Relaxed surfaces of FeO2 (P42/mnm)

Miller indices refer to the conventional cell with roughly a = 4.6 Å, c = 2.8 Å. A slab's termination, or an adsorbate's site, needn't be the most stable one. Unless it was free, the lattice is the bulk crystal's, which may come from another functional.

A (110) slab (16 Fe and 32 O atoms), relaxed in r2SCAN:
48
Lattice="5.5226 0 0 0 6.5429 0 0 0 26.3623" pbc="T T F"
O 2.742 0 7.046
O 5.504 0 7.046
Fe 1.357 0 8.175
Fe 4.118 0 8.175
O 1.393 2.093 8.173
O 4.154 2.093 8.173
O 1.393 4.45 8.173
O 4.154 4.45 8.173
Fe 0.013 3.271 8.423
Fe 2.775 3.271 8.423
O 2.751 0 9.431
O 5.513 0 9.431
O 2.75 3.271 10.355
O 5.511 3.271 10.355
Fe 0.024 0 11.417
Fe 2.785 0 11.417
O 1.397 1.206 11.513
O 4.158 1.206 11.513
O 1.397 5.337 11.513
O 4.158 5.337 11.513
Fe 1.355 3.271 11.591
Fe 4.116 3.271 11.591
O 2.747 3.271 12.767
O 5.508 3.271 12.767
O 2.747 0 13.595
O 5.508 0 13.595
Fe 1.355 0 14.771
Fe 4.116 0 14.771
O 1.397 2.065 14.85
O 4.158 2.065 14.85
O 1.397 4.478 14.85
O 4.158 4.478 14.85
Fe 0.024 3.271 14.945
Fe 2.785 3.271 14.945
O 2.75 0 16.007
O 5.511 0 16.007
O 2.751 3.271 16.931
O 5.513 3.271 16.931
Fe 0.013 0 17.939
Fe 2.775 0 17.939
O 1.393 1.179 18.19
O 4.154 1.179 18.19
Fe 1.357 3.271 18.187
Fe 4.118 3.271 18.187
O 1.393 5.364 18.19
O 4.154 5.364 18.19
O 2.742 3.271 19.316
O 5.504 3.271 19.316

A (210) slab (24 Fe and 48 O atoms), relaxed in r2SCAN with the first 32 atoms held:
72
Lattice="5.5226 0 0 0 10.3452 0 0 0 27.0426" pbc="T T F"
O 1.396 2.996 11.208
O 4.158 2.996 11.208
O 2.746 7.622 11.481
O 5.507 7.622 11.481
Fe 0.025 4.138 11.589
Fe 2.786 4.138 11.589
O 2.746 0.654 11.696
O 5.507 0.654 11.696
O 1.396 5.28 11.97
O 4.158 5.28 11.97
Fe 1.356 7.242 12.623
Fe 4.117 7.242 12.623
O 1.396 9.203 13.277
O 4.158 9.203 13.277
O 2.746 3.484 13.55
O 5.507 3.484 13.55
Fe 0.025 0 13.658
Fe 2.786 0 13.658
O 2.746 6.861 13.766
O 5.507 6.861 13.766
O 1.396 1.142 14.039
O 4.158 1.142 14.039
Fe 1.356 3.104 14.692
Fe 4.117 3.104 14.692
O 1.396 5.065 15.346
O 4.158 5.065 15.346
O 2.746 9.691 15.619
O 5.507 9.691 15.619
Fe 0.025 6.207 15.727
Fe 2.786 6.207 15.727
O 2.746 2.723 15.835
O 5.507 2.723 15.835
O 1.398 1.059 6.97
O 4.159 1.059 6.97
O 2.74 5.561 7.409
O 5.502 5.561 7.409
Fe 0.015 2.043 7.548
Fe 2.776 2.043 7.548
O 1.391 3.255 7.771
O 4.152 3.255 7.771
Fe 1.355 5.154 8.465
Fe 4.116 5.154 8.465
O 1.389 7.215 9.06
O 4.15 7.215 9.06
O 2.743 1.435 9.415
O 5.505 1.435 9.415
Fe 0.01 8.253 9.642
Fe 2.771 8.253 9.642
O 2.749 4.804 9.672
O 5.51 4.804 9.672
O 1.384 9.455 9.812
O 4.146 9.455 9.812
Fe 1.356 1.05 10.565
Fe 4.118 1.05 10.565
O 1.399 7.352 16.075
O 4.16 7.352 16.075
Fe 1.351 9.258 16.78
Fe 4.112 9.258 16.78
O 1.388 0.906 17.523
O 4.15 0.906 17.523
Fe 0.006 2.088 17.662
Fe 2.767 2.088 17.662
O 2.754 5.578 17.665
O 5.515 5.578 17.665
O 2.739 8.904 17.866
O 5.501 8.904 17.866
O 1.382 3.146 18.283
O 4.143 3.146 18.283
Fe 1.372 5.077 18.796
Fe 4.133 5.077 18.796
O 2.748 4.995 19.928
O 5.509 4.995 19.928

A (100) slab (12 Fe and 24 O atoms), relaxed in r2SCAN:
36
Lattice="4.6265 0 0 0 5.5226 0 0 0 27.409" pbc="T T F"
O 0.711 1.396 7.037
O 0.711 4.157 7.037
Fe 0.085 0.013 7.985
Fe 0.085 2.774 7.985
O 3.689 1.385 8.697
O 3.689 4.146 8.697
O 1.437 2.743 9.4
O 1.437 5.505 9.4
Fe 2.359 1.355 10.209
Fe 2.359 4.116 10.209
O 3.203 2.745 11.054
O 3.203 5.507 11.054
O 0.89 1.395 11.707
O 0.89 4.157 11.707
Fe 0.036 0.024 12.551
Fe 0.036 2.786 12.551
O 3.789 1.396 13.383
O 3.789 4.157 13.383
O 1.476 2.746 14.026
O 1.476 5.507 14.026
Fe 2.349 1.356 14.858
Fe 2.349 4.118 14.858
O 3.203 2.747 15.702
O 3.203 5.508 15.702
O 0.89 1.397 16.355
O 0.89 4.158 16.355
Fe 0.045 0.026 17.2
Fe 0.045 2.787 17.2
O 3.75 1.399 18.009
O 3.75 4.16 18.009
O 1.376 2.757 18.712
O 1.376 5.518 18.712
Fe 2.399 1.368 19.424
Fe 2.399 4.129 19.424
O 3.025 2.746 20.372
O 3.025 5.507 20.372

A (310) slab (32 Fe and 64 O atoms), relaxed in r2SCAN with the first 40 atoms held:
96
Lattice="5.5226 0 0 0 14.6303 0 0 0 27.4596" pbc="T T F"
O 1.396 1.849 11.459
O 4.158 1.849 11.459
O 2.746 14.092 11.611
O 5.507 14.092 11.611
Fe 0.025 2.926 11.998
Fe 2.786 2.926 11.998
Fe 1.356 10.241 11.998
Fe 4.117 10.241 11.998
O 2.746 6.391 12.384
O 5.507 6.391 12.384
O 1.396 4.003 12.536
O 4.158 4.003 12.536
O 1.396 12.09 12.922
O 4.158 12.09 12.922
O 2.746 9.703 13.074
O 5.507 9.703 13.074
Fe 1.356 5.852 13.461
Fe 4.117 5.852 13.461
Fe 0.025 13.167 13.461
Fe 2.786 13.167 13.461
O 2.746 2.001 13.847
O 5.507 2.001 13.847
O 1.396 14.244 13.999
O 4.158 14.244 13.999
O 1.396 7.701 14.385
O 4.158 7.701 14.385
O 2.746 5.314 14.537
O 5.507 5.314 14.537
Fe 1.356 1.463 14.924
Fe 4.117 1.463 14.924
Fe 0.025 8.778 14.924
Fe 2.786 8.778 14.924
O 2.746 12.243 15.31
O 5.507 12.243 15.31
O 1.396 9.855 15.462
O 4.158 9.855 15.462
O 1.396 3.312 15.848
O 4.158 3.312 15.848
O 2.746 0.925 16
O 5.507 0.925 16
O 1.397 0.532 6.992
O 4.158 0.532 6.992
Fe 0.014 1.422 7.706
Fe 2.776 1.422 7.706
O 1.391 2.596 8.089
O 4.152 2.596 8.089
O 2.742 4.928 8.061
O 5.503 4.928 8.061
O 1.396 10.782 8.447
O 4.157 10.781 8.449
Fe 1.357 4.367 9.045
Fe 4.118 4.367 9.045
Fe 0.014 11.673 9.154
Fe 2.775 11.673 9.154
O 2.743 0.569 9.468
O 5.505 0.569 9.468
O 1.388 12.853 9.536
O 4.149 12.853 9.535
O 1.391 6.329 9.927
O 4.152 6.329 9.927
O 2.75 3.86 10.194
O 5.511 3.86 10.194
Fe 1.355 14.615 10.533
Fe 4.116 14.615 10.533
Fe 0.011 7.272 10.65
Fe 2.773 7.272 10.65
O 2.744 10.805 10.917
O 5.506 10.805 10.917
O 1.385 8.442 10.985
O 4.146 8.442 10.985
Fe 0.025 4.372 16.406
Fe 2.786 4.372 16.406
Fe 1.35 11.642 16.396
Fe 4.112 11.642 16.396
O 2.753 7.93 16.778
O 5.515 7.931 16.779
O 1.398 5.473 16.922
O 4.16 5.473 16.921
O 2.739 11.154 17.427
O 5.5 11.154 17.427
O 1.388 13.514 17.411
O 4.149 13.514 17.411
Fe 0.005 0.032 17.717
Fe 2.766 0.032 17.717
Fe 1.367 7.235 17.797
Fe 4.128 7.235 17.797
O 2.754 3.488 18.232
O 5.514 3.489 18.233
O 1.38 0.992 18.485
O 4.141 0.992 18.485
O 5.508 6.95 18.901
O 2.746 6.951 18.901
Fe 1.371 2.817 19.279
Fe 4.132 2.817 19.279
O 2.747 2.577 20.386
O 5.508 2.576 20.385
